Relaxed structures: C2/m CuAl(11-2) on P4/nmm InBi(102)

3 cells of CuAl(11-2) on 3 of InBi(102), with [021] along [20-1]; the film is strained by +4.4% and −4.5% in the plane and +0.3% along its normal. The learned potential PET-MAD placed the film on the substrate, for up to three pairs of terminations. DFT then relaxed up to 6 Å on each side of the interface, with the rest of the substrate held and the rest of the film rigid, and the same atoms of each slab alone.

The interface (75 Al, 36 Bi, 75 Cu and 36 In atoms), relaxed in r2SCAN+rVV10:
222
Lattice="0 11.0201 0 -14.602 0 0 0 0 40.32" pbc="T T F"
Bi -12.178 1.462 7.336
Bi -7.311 1.462 7.336
Bi -2.444 1.462 7.336
In -12.171 9.543 7.96
In -7.304 9.543 7.96
In -2.437 9.543 7.96
In -9.742 0.654 8.947
In -4.874 0.654 8.947
In -0.007 0.654 8.947
Bi -9.741 8.648 9.421
Bi -4.873 8.648 9.421
Bi -0.006 8.648 9.421
Bi -12.187 5.752 9.506
Bi -7.32 5.752 9.506
Bi -2.453 5.752 9.506
In -12.165 2.772 10.09
In -7.298 2.772 10.09
In -2.431 2.772 10.09
In -9.747 4.87 11.115
In -4.88 4.87 11.115
In -0.012 4.87 11.115
Bi -14.594 1.83 11.736
Bi -9.726 1.83 11.736
Bi -4.859 1.83 11.736
Bi -12.17 9.985 11.663
Bi -7.303 9.985 11.663
Bi -2.436 9.985 11.663
In -12.168 6.969 12.279
In -7.301 6.969 12.279
In -2.434 6.969 12.279
In -9.735 9.141 13.382
In -4.867 9.141 13.382
In 0 9.141 13.382
Bi -9.735 6.102 13.918
Bi -4.867 6.102 13.918
Bi 0 6.102 13.918
Bi -12.168 3.31 13.988
Bi -7.301 3.31 13.988
Bi -2.434 3.31 13.988
In -12.168 0.271 14.523
In -7.301 0.271 14.523
In -2.434 0.271 14.523
In -9.743 2.424 15.671
In -0.059 2.413 15.716
In -4.897 2.473 15.849
Bi -7.004 7.693 16.177
Bi -14.551 10.423 16.174
Bi -9.746 10.458 16.156
Bi -4.907 10.464 16.238
Bi -2.854 7.415 16.634
In -12.377 4.532 16.772
Bi -12.125 8.039 16.765
In -7.218 4.38 16.877
In -2.802 4.313 16.961
In -9.684 6.302 17.051
In -0.096 6.444 17.217
In -5.229 6.251 18.267
Bi -10.109 3.548 18.498
Bi -0.193 3.662 18.517
In -8.342 8.817 18.584
Bi -1.934 10.426 18.686
Bi -6.67 2.211 19.225
Bi -12.439 0.907 19.432
In -11.237 9.05 19.471
In -4.554 0.242 19.577
In -2.244 7.451 19.619
Bi -3.931 3.726 20.082
Bi -8.364 5.968 20.123
In -9.083 0.178 20.15
Bi -13.728 7.327 20.153
In -0.929 1.308 20.713
Bi -6.129 8.721 20.653
Cu -10.611 2.262 20.919
Cu -5.646 5.953 20.894
Cu -0.813 9.482 20.968
Cu -12.979 9.699 21.425
Cu -8.135 2.316 21.489
Cu -3.23 5.976 21.518
Cu -5.773 2.267 22.018
Al -14.584 3.515 22.142
Cu -0.872 5.963 22.055
Cu -10.626 9.602 22.052
Al -9.786 7.155 22.233
Al -12.044 0.77 22.338
Al -7.165 4.395 22.386
Al -4.833 10.849 22.358
Al -3.46 2.116 22.532
Al -13.139 5.75 22.481
Al -2.306 8.068 22.469
Cu -2.377 10.689 22.532
Cu -12.161 3.395 22.555
Cu -7.283 7.021 22.585
Al -8.374 9.456 22.612
Cu -9.532 0.786 22.826
Cu -4.689 4.469 22.801
Al -9.718 3.467 22.929
Cu -14.388 8.142 22.861
Al -4.779 7.042 23.076
Al -14.496 10.697 23.083
Al -7.099 0.822 23.413
Cu -1.326 1.861 23.437
Al -2.209 4.497 23.397
Al -11.96 8.174 23.423
Cu -11.084 5.534 23.513
Cu -6.22 9.198 23.509
Cu -13.581 1.851 23.985
Cu -8.72 5.511 24.035
Cu -3.85 9.192 24.022
Cu -11.245 1.858 24.505
Al -5.523 2.873 24.511
Cu -6.376 5.536 24.524
Al -0.66 6.557 24.543
Al -10.417 10.254 24.542
Cu -1.504 9.216 24.558
Al -2.911 0.33 24.895
Al -12.654 3.99 24.917
Al -7.798 7.666 24.919
Cu -3.087 2.883 25.056
Cu -12.832 6.557 25.073
Cu -7.965 10.239 25.078
Al -9.044 1.647 25.199
Al -4.188 5.261 25.232
Al -13.918 8.954 25.25
Cu -0.403 0.38 25.418
Cu -10.13 4.018 25.406
Cu -5.273 7.709 25.428
Al -0.568 2.967 25.551
Al -10.306 6.642 25.582
Al -5.436 10.321 25.574
Al -12.533 0.368 25.93
Al -7.647 4.034 25.937
Cu -1.985 5.088 25.945
Al -2.789 7.692 25.926
Cu -6.852 1.425 25.953
Cu -11.718 8.771 25.96
Cu -4.493 1.412 26.495
Cu -14.233 5.081 26.507
Cu -9.364 8.759 26.505
Cu -2.134 1.409 27.057
Al -11.04 2.458 27.089
Cu -11.869 5.082 27.057
Al -6.172 6.132 27.089
Cu -7.001 8.755 27.057
Al -1.305 9.805 27.089
Al -3.579 3.532 27.458
Al -13.314 7.205 27.458
Al -8.447 10.878 27.458
Cu -8.562 2.456 27.612
Cu -3.694 6.13 27.612
Cu -13.429 9.803 27.612
Al -14.55 1.2 27.773
Al -9.683 4.874 27.773
Al -4.816 8.547 27.773
Cu -1.074 3.618 27.935
Cu -10.809 7.291 27.935
Cu -5.942 10.964 27.935
Al -6.056 2.542 28.09
Al -1.188 6.215 28.09
Al -10.923 9.889 28.09
Al -13.16 3.605 28.445
Al -8.293 7.279 28.445
Al -3.426 10.952 28.445
Cu -12.35 0.969 28.485
Cu -7.482 4.642 28.485
Cu -2.615 8.316 28.485
Cu -9.99 1.003 28.978
Cu -5.122 4.676 28.978
Cu -0.255 8.35 28.978
Cu -7.597 1.008 29.529
Cu -2.729 4.682 29.529
Cu -12.464 8.355 29.529
Al -2.026 2.083 29.66
Al -11.761 5.756 29.66
Al -6.893 9.43 29.66
Al -9.038 3.107 30.012
Al -4.171 6.78 30.012
Al -13.905 10.453 30.012
Cu -14.097 2.04 30.071
Cu -9.229 5.713 30.071
Cu -4.362 9.386 30.071
Al -5.369 0.837 30.249
Al -0.502 4.511 30.249
Al -10.236 8.184 30.249
Cu -6.544 3.151 30.478
Cu -1.676 6.824 30.478
Cu -11.411 10.498 30.478
Al -11.516 2.044 30.617
Al -6.649 5.717 30.617
Al -1.782 9.391 30.617
Cu -3.214 0.412 31.025
Cu -12.948 4.085 31.025
Cu -8.081 7.759 31.025
Al -9.125 0.057 31.15
Al -4.258 3.73 31.15
Al -13.992 7.403 31.15
Cu -0.899 0.64 31.587
Cu -10.633 4.313 31.587
Cu -5.766 7.986 31.587
Cu -13.148 0.664 32.054
Cu -8.281 4.337 32.054
Cu -3.413 8.011 32.054
Al -7.222 1.449 32.261
Al -2.354 5.122 32.261
Al -12.089 8.795 32.261
Cu -4.871 1.776 32.517
Al -14.521 2.824 32.54
Cu -0.004 5.449 32.517
Al -9.653 6.497 32.54
Cu -9.738 9.123 32.517
Al -4.786 10.17 32.54
Al -2.491 2.224 32.573
Al -12.226 5.897 32.573
Al -7.359 9.571 32.573
Al -9.594 2.421 32.845
Al -4.727 6.095 32.845
Al -14.462 9.768 32.845
Cu -12.035 2.65 32.955
Cu -7.168 6.324 32.955
Cu -2.3 9.997 32.955
Al -11.042 0.21 33.068
Al -6.175 3.883 33.068
Al -1.308 7.556 33.068

The strained slab of C2/m CuAl(11-2) alone (75 Al and 75 Cu atoms), relaxed in r2SCAN+rVV10:
150
Lattice="0 11.0201 0 -14.602 0 0 0 0 25.6" pbc="T T F"
Cu -10.489 2.177 6.831
Cu -5.622 5.85 6.831
Cu -0.754 9.524 6.831
Cu -8.079 2.261 7.395
Cu -3.211 5.935 7.395
Cu -12.946 9.608 7.395
Cu -5.728 2.289 7.814
Cu -0.861 5.962 7.814
Cu -10.595 9.636 7.815
Al -12.029 0.748 8.006
Al -14.556 3.532 7.973
Al -7.161 4.421 8.006
Al -9.689 7.206 7.973
Al -2.294 8.094 8.006
Al -4.822 10.879 7.973
Al -3.408 2.139 8.128
Al -13.143 5.812 8.127
Al -8.276 9.486 8.127
Cu -12.149 3.388 8.176
Cu -7.282 7.061 8.176
Cu -2.415 10.735 8.176
Cu -9.494 0.695 8.552
Cu -4.626 4.368 8.552
Cu -14.361 8.042 8.552
Al -9.713 3.467 8.699
Al -4.846 7.141 8.699
Al -14.581 10.814 8.699
Al -7.045 0.744 9.093
Cu -1.341 1.867 9.148
Al -2.177 4.417 9.092
Cu -11.075 5.541 9.148
Al -11.912 8.091 9.093
Cu -6.208 9.214 9.148
Cu -13.565 1.859 9.651
Cu -8.698 5.533 9.651
Cu -3.83 9.206 9.651
Cu -11.232 1.854 10.207
Cu -6.364 5.528 10.207
Cu -1.497 9.201 10.207
Al -5.532 2.875 10.261
Al -0.665 6.548 10.261
Al -10.399 10.222 10.262
Al -2.908 0.345 10.543
Al -12.643 4.018 10.543
Al -7.776 7.691 10.543
Cu -3.084 2.884 10.772
Cu -12.819 6.558 10.771
Cu -7.951 10.231 10.771
Al -9.023 1.644 10.868
Al -4.156 5.317 10.868
Al -13.891 8.99 10.868
Cu -0.389 0.38 11.104
Cu -10.124 4.053 11.104
Cu -5.256 7.726 11.104
Al -0.55 2.971 11.238
Al -10.285 6.645 11.238
Al -5.417 10.318 11.238
Al -12.52 0.375 11.616
Al -7.653 4.048 11.616
Al -2.785 7.722 11.616
Cu -6.852 1.407 11.669
Cu -1.985 5.08 11.669
Cu -11.72 8.753 11.669
Cu -4.486 1.402 12.197
Cu -14.221 5.075 12.197
Cu -9.354 8.749 12.197
Cu -2.129 1.415 12.735
Cu -11.864 5.088 12.735
Cu -6.997 8.762 12.735
Al -11.035 2.464 12.767
Al -6.168 6.138 12.767
Al -1.3 9.811 12.767
Al -3.575 3.538 13.136
Al -13.309 7.211 13.136
Al -8.442 10.884 13.136
Cu -8.557 2.462 13.29
Cu -3.689 6.136 13.29
Cu -13.424 9.809 13.29
Al -14.546 1.207 13.451
Al -9.678 4.88 13.451
Al -4.811 8.553 13.451
Cu -1.069 3.624 13.613
Cu -10.804 7.297 13.613
Cu -5.937 10.971 13.613
Al -6.051 2.548 13.768
Al -1.184 6.221 13.768
Al -10.918 9.895 13.768
Al -13.155 3.611 14.123
Al -8.288 7.285 14.123
Al -3.421 10.958 14.123
Cu -12.345 0.975 14.163
Cu -7.478 4.649 14.163
Cu -2.61 8.322 14.163
Cu -9.985 1.009 14.656
Cu -5.118 4.683 14.656
Cu -0.25 8.356 14.656
Cu -7.592 1.015 15.207
Cu -2.724 4.688 15.207
Cu -12.459 8.361 15.207
Al -2.021 2.089 15.338
Al -11.756 5.762 15.338
Al -6.888 9.436 15.338
Cu -14.092 2.046 15.749
Al -9.033 3.113 15.69
Cu -9.225 5.719 15.749
Al -4.166 6.786 15.69
Cu -4.357 9.393 15.749
Al -13.901 10.46 15.69
Al -5.364 0.844 15.927
Al -0.497 4.517 15.927
Al -10.232 8.19 15.927
Cu -6.539 3.157 16.156
Cu -1.671 6.831 16.156
Cu -11.406 10.504 16.156
Al -11.512 2.05 16.295
Al -6.644 5.723 16.295
Al -1.777 9.397 16.295
Cu -3.209 0.418 16.703
Cu -12.944 4.092 16.703
Cu -8.076 7.765 16.703
Al -9.12 0.063 16.828
Al -4.253 3.736 16.828
Al -13.988 7.41 16.828
Cu -0.894 0.646 17.265
Cu -10.629 4.319 17.265
Cu -5.761 7.992 17.265
Cu -13.143 0.67 17.732
Cu -8.276 4.344 17.732
Cu -3.409 8.017 17.732
Al -7.217 1.455 17.938
Al -2.349 5.128 17.938
Al -12.084 8.802 17.938
Cu -4.866 1.782 18.195
Al -14.516 2.83 18.218
Cu 0.001 5.455 18.195
Al -9.649 6.503 18.218
Cu -9.733 9.129 18.195
Al -4.781 10.177 18.218
Al -2.487 2.23 18.251
Al -12.221 5.903 18.251
Al -7.354 9.577 18.251
Al -9.589 2.427 18.523
Al -4.722 6.101 18.523
Al -14.457 9.774 18.523
Cu -12.03 2.656 18.633
Cu -7.163 6.33 18.633
Cu -2.296 10.003 18.633
Al -11.038 0.216 18.745
Al -6.17 3.889 18.745
Al -1.303 7.563 18.745

The interface (75 Al, 36 Bi, 75 Cu and 36 In atoms), relaxed in r2SCAN+rVV10:
222
Lattice="0 11.0201 0 -14.602 0 0 0 0 40.32" pbc="T T F"
Bi -12.178 1.462 7.341
Bi -7.311 1.462 7.341
Bi -2.444 1.462 7.341
In -12.171 9.543 7.965
In -7.304 9.543 7.965
In -2.437 9.543 7.965
In -9.742 0.654 8.952
In -4.874 0.654 8.952
In -0.007 0.654 8.952
Bi -9.741 8.648 9.426
Bi -4.873 8.648 9.426
Bi -0.006 8.648 9.426
Bi -12.187 5.752 9.511
Bi -7.32 5.752 9.511
Bi -2.453 5.752 9.511
In -12.165 2.772 10.095
In -7.298 2.772 10.095
In -2.431 2.772 10.095
In -9.747 4.87 11.12
In -4.88 4.87 11.12
In -0.012 4.87 11.12
Bi -14.594 1.83 11.74
Bi -9.726 1.83 11.74
Bi -4.859 1.83 11.74
Bi -12.17 9.985 11.668
Bi -7.303 9.985 11.668
Bi -2.436 9.985 11.668
In -12.168 6.969 12.284
In -7.301 6.969 12.284
In -2.434 6.969 12.284
In -9.735 9.141 13.387
In -4.867 9.141 13.387
In 0 9.141 13.387
Bi -9.735 6.102 13.922
Bi -4.867 6.102 13.922
Bi 0 6.102 13.922
Bi -12.168 3.31 13.993
Bi -7.301 3.31 13.993
Bi -2.434 3.31 13.993
In -12.168 0.271 14.528
In -7.301 0.271 14.528
In -2.434 0.271 14.528
In -14.572 2.366 15.623
In -4.861 2.417 15.717
In -9.772 2.523 15.835
Bi -4.955 10.411 16.201
Bi -7.309 7.927 16.294
Bi -12.053 7.984 16.328
Bi -14.559 10.405 16.34
Bi -9.699 10.559 16.252
Bi -2.82 7.636 16.52
In -11.948 4.648 16.725
In -2.522 4.519 16.837
In -0.021 6.712 17.018
In -7.355 3.879 17.076
In -9.547 6.244 17.273
In -5.308 6.063 17.518
Bi -2.613 0.542 18.346
Bi -14.511 3.881 18.267
Bi -4.555 3.37 18.944
Bi -7.305 1.354 19.014
In -7.859 9.06 19.078
Bi -10.969 8.431 19.255
In -2.222 8.554 19.311
In -13.139 10.803 19.332
Bi -11.477 2.87 19.639
Bi -8.775 4.755 19.919
Bi -14.347 6.611 20.195
Bi -5.122 7.506 20.242
In -4.795 10.702 20.162
In -9.877 0.394 20.351
In -0.92 1.833 20.352
Cu -2.119 10.509 21.134
Cu -6.974 3.161 21.159
Cu -11.868 6.856 21.23
Cu -4.583 3.215 21.742
Cu -9.512 6.819 21.725
Cu -14.344 10.566 21.777
Al -3.679 5.641 21.932
Al -8.549 9.26 21.892
Al -13.362 1.955 22.055
Al -10.917 4.682 22.052
Al -1.152 8.437 22.1
Al -6.038 1.163 22.185
Al -7.22 6.943 22.22
Cu -10.955 2.064 22.285
Al -2.307 3.364 22.259
Cu -1.264 5.769 22.297
Cu -6.101 9.475 22.255
Al -12.085 10.594 22.328
Cu -3.537 1.012 22.515
Cu -8.365 4.669 22.64
Cu -13.294 8.363 22.573
Al -8.527 2.104 22.782
Al -13.384 5.723 22.79
Al -3.616 9.465 22.792
Al -5.936 4.585 23.128
Al -10.825 8.275 23.122
Cu -9.913 10.907 23.126
Al -1.112 0.916 23.176
Cu -0.191 3.621 23.224
Cu -5.078 7.306 23.174
Cu -12.443 3.605 23.732
Cu -2.71 7.299 23.7
Cu -7.576 10.949 23.68
Cu -10.108 3.598 24.225
Al -4.361 2.579 24.251
Al -9.29 6.237 24.286
Cu -0.369 7.271 24.257
Al -14.127 9.919 24.284
Cu -5.241 10.926 24.254
Al -11.507 1.432 24.613
Al -1.777 5.146 24.633
Al -6.658 8.788 24.601
Cu -6.83 6.218 24.747
Cu -1.938 2.571 24.794
Cu -11.662 9.903 24.803
Al -3.066 0.187 24.982
Al -7.923 3.825 24.985
Al -12.78 7.508 24.96
Cu -9.002 1.397 25.147
Cu -4.139 8.759 25.14
Cu -13.85 5.099 25.172
Al -14.022 2.48 25.299
Al -4.307 6.159 25.266
Al -9.151 9.836 25.273
Al -6.532 1.42 25.631
Al -1.675 8.765 25.649
Cu -0.855 0.35 25.695
Cu -5.709 4.025 25.662
Al -11.391 5.084 25.663
Cu -10.586 7.715 25.678
Cu -13.089 0.371 26.226
Cu -3.354 4.054 26.232
Cu -8.222 7.711 26.212
Cu -10.733 0.37 26.78
Al -9.904 2.994 26.812
Cu -0.998 4.044 26.78
Al -0.169 6.668 26.812
Cu -5.865 7.717 26.78
Al -5.037 10.341 26.812
Al -2.444 1.921 27.182
Al -7.311 5.594 27.182
Al -12.178 9.268 27.182
Cu -7.426 2.996 27.335
Cu -12.293 6.67 27.335
Cu -2.558 10.343 27.335
Al -8.547 0.579 27.497
Al -13.415 4.252 27.497
Al -3.68 7.926 27.497
Cu -14.54 1.835 27.658
Cu -4.806 5.508 27.658
Cu -9.673 9.182 27.658
Al -4.92 2.911 27.813
Al -9.787 6.584 27.813
Al -0.052 10.258 27.813
Cu -6.355 0.803 28.212
Al -12.061 1.836 28.183
Cu -11.222 4.476 28.212
Al -2.326 5.51 28.183
Cu -1.487 8.149 28.212
Al -7.194 9.183 28.183
Cu -3.998 0.774 28.735
Cu -8.866 4.447 28.735
Cu -13.733 8.121 28.735
Cu -1.621 0.769 29.251
Cu -6.488 4.443 29.251
Cu -11.355 8.116 29.251
Al -0.815 3.416 29.355
Al -5.682 7.09 29.355
Al -10.55 10.763 29.355
Al -7.928 2.351 29.741
Al -12.795 6.024 29.741
Al -3.06 9.698 29.741
Cu -12.946 3.417 29.826
Cu -3.212 7.09 29.826
Cu -8.079 10.763 29.826
Al -14.039 1.006 30.015
Al -4.304 4.68 30.015
Al -9.171 8.353 30.015
Cu -5.419 2.268 30.177
Cu -10.286 5.941 30.177
Cu -0.551 9.615 30.177
Al -10.417 3.373 30.347
Al -0.682 7.046 30.347
Al -5.55 10.72 30.347
Al -2.981 2.241 30.612
Al -7.848 5.915 30.612
Al -12.715 9.588 30.612
Cu -11.842 1.264 30.704
Cu -2.108 4.937 30.704
Cu -6.975 8.611 30.704
Cu -9.507 1.165 31.335
Cu -14.374 4.838 31.335
Cu -4.639 8.512 31.335
Al -1.328 0.263 31.833
Cu -7.153 1.158 31.787
Al -6.195 3.936 31.833
Cu -12.02 4.831 31.787
Al -11.063 7.61 31.833
Cu -2.285 8.504 31.787
Al -13.425 2.687 32.263
Al -3.69 6.36 32.263
Al -8.558 10.034 32.263
Cu -13.56 0.124 32.362
Cu -3.826 3.797 32.362
Cu -8.693 7.47 32.362
Cu -10.967 2.728 32.659
Al -1.368 3.635 32.731
Cu -1.232 6.401 32.659
Al -6.235 7.308 32.731
Cu -6.099 10.075 32.659
Al -11.102 10.982 32.731
Al -5.096 1.573 32.758
Al -8.511 2.973 32.773
Al -9.963 5.246 32.758
Al -13.378 6.646 32.773
Al -0.228 8.919 32.758
Al -3.643 10.319 32.773
Cu -2.777 1.657 33.059
Cu -7.645 5.331 33.059
Cu -12.512 9.004 33.059

The strained slab of C2/m CuAl(11-2) alone (75 Al and 75 Cu atoms), relaxed in r2SCAN+rVV10:
150
Lattice="0 11.0201 0 -14.602 0 0 0 0 25.6" pbc="T T F"
Cu -6.91 3.146 6.999
Cu -11.777 6.819 6.998
Cu -2.043 10.493 6.998
Cu -4.574 3.128 7.405
Cu -9.442 6.802 7.405
Cu -14.309 10.475 7.405
Al -5.955 0.991 7.594
Al -13.442 1.883 7.586
Al -10.823 4.664 7.594
Al -3.707 5.556 7.587
Al -1.089 8.338 7.595
Al -8.575 9.23 7.587
Al -2.271 3.275 7.697
Al -7.139 6.948 7.698
Al -12.006 10.622 7.698
Cu -11.04 2.045 7.827
Cu -1.305 5.718 7.828
Cu -6.173 9.391 7.827
Cu -3.516 1.013 8.117
Cu -8.383 4.686 8.117
Cu -13.251 8.359 8.117
Al -8.632 2.05 8.199
Al -13.499 5.723 8.199
Al -3.764 9.397 8.199
Al -1.066 1.004 8.67
Cu -0.215 3.597 8.711
Al -5.934 4.677 8.669
Cu -5.082 7.27 8.71
Al -10.801 8.35 8.669
Cu -9.95 10.943 8.71
Cu -12.445 3.61 9.179
Cu -2.711 7.284 9.179
Cu -7.578 10.957 9.179
Cu -10.116 3.583 9.79
Cu -0.381 7.256 9.79
Cu -5.249 10.929 9.79
Al -4.385 2.55 9.855
Al -9.252 6.223 9.854
Al -14.119 9.896 9.854
Al -11.525 1.432 10.149
Al -1.79 5.105 10.149
Al -6.658 8.778 10.149
Cu -1.948 2.562 10.34
Cu -6.816 6.236 10.341
Cu -11.683 9.909 10.341
Al -3.03 0.111 10.443
Al -7.897 3.784 10.443
Al -12.764 7.458 10.443
Cu -8.996 1.396 10.645
Cu -13.864 5.07 10.645
Cu -4.129 8.743 10.645
Al -14.017 2.485 10.8
Al -4.283 6.158 10.8
Al -9.15 9.831 10.8
Cu -0.849 0.362 11.225
Al -6.543 1.394 11.173
Cu -5.716 4.036 11.225
Al -11.41 5.068 11.173
Cu -10.583 7.709 11.225
Al -1.676 8.741 11.173
Cu -13.091 0.37 11.782
Cu -3.357 4.043 11.781
Cu -8.224 7.717 11.781
Cu -10.733 0.357 12.301
Al -9.904 2.981 12.333
Cu -0.998 4.031 12.301
Al -0.169 6.655 12.333
Cu -5.865 7.704 12.301
Al -5.036 10.328 12.333
Al -2.443 1.908 12.702
Al -7.311 5.581 12.702
Al -12.178 9.255 12.702
Cu -7.425 2.983 12.856
Cu -12.293 6.657 12.856
Cu -2.558 10.33 12.856
Al -8.547 0.566 13.018
Al -13.414 4.239 13.018
Al -3.68 7.913 13.018
Cu -14.54 1.822 13.179
Cu -4.805 5.495 13.179
Cu -9.673 9.169 13.179
Al -4.92 2.898 13.334
Al -9.787 6.571 13.334
Al -0.052 10.244 13.334
Cu -6.354 0.789 13.733
Al -12.061 1.823 13.704
Cu -11.222 4.463 13.733
Al -2.326 5.497 13.704
Cu -1.487 8.136 13.733
Al -7.193 9.17 13.704
Cu -3.998 0.761 14.256
Cu -8.865 4.434 14.256
Cu -13.733 8.107 14.256
Cu -1.621 0.756 14.772
Cu -6.488 4.43 14.772
Cu -11.355 8.103 14.772
Al -0.815 3.403 14.876
Al -5.682 7.077 14.876
Al -10.549 10.75 14.876
Al -7.927 2.338 15.262
Cu -12.946 3.403 15.347
Al -12.795 6.011 15.262
Cu -3.211 7.077 15.347
Al -3.06 9.685 15.262
Cu -8.079 10.75 15.347
Al -14.039 0.993 15.536
Al -4.304 4.667 15.536
Al -9.171 8.34 15.536
Cu -5.419 2.255 15.698
Cu -10.286 5.928 15.698
Cu -0.551 9.602 15.698
Al -10.417 3.36 15.867
Al -0.682 7.033 15.867
Al -5.55 10.707 15.867
Al -2.981 2.228 16.133
Al -7.848 5.902 16.133
Al -12.715 9.575 16.133
Cu -11.842 1.251 16.225
Cu -2.107 4.924 16.225
Cu -6.975 8.598 16.225
Cu -9.506 1.152 16.856
Cu -14.374 4.825 16.856
Cu -4.639 8.499 16.856
Cu -7.153 1.145 17.308
Cu -12.02 4.818 17.308
Cu -2.285 8.491 17.308
Al -1.328 0.25 17.354
Al -6.195 3.923 17.354
Al -11.063 7.597 17.354
Al -13.425 2.674 17.783
Al -3.69 6.347 17.783
Al -8.557 10.021 17.783
Cu -13.56 0.11 17.883
Cu -3.825 3.784 17.883
Cu -8.693 7.457 17.883
Cu -10.966 2.715 18.18
Cu -1.232 6.388 18.18
Cu -6.099 10.062 18.18
Al -5.096 1.56 18.279
Al -8.51 2.96 18.294
Al -1.367 3.622 18.252
Al -9.963 5.233 18.279
Al -13.378 6.633 18.294
Al -6.235 7.295 18.252
Al -0.228 8.906 18.279
Al -3.643 10.306 18.294
Al -11.102 10.969 18.252
Cu -2.777 1.644 18.58
Cu -7.644 5.318 18.58
Cu -12.512 8.991 18.58
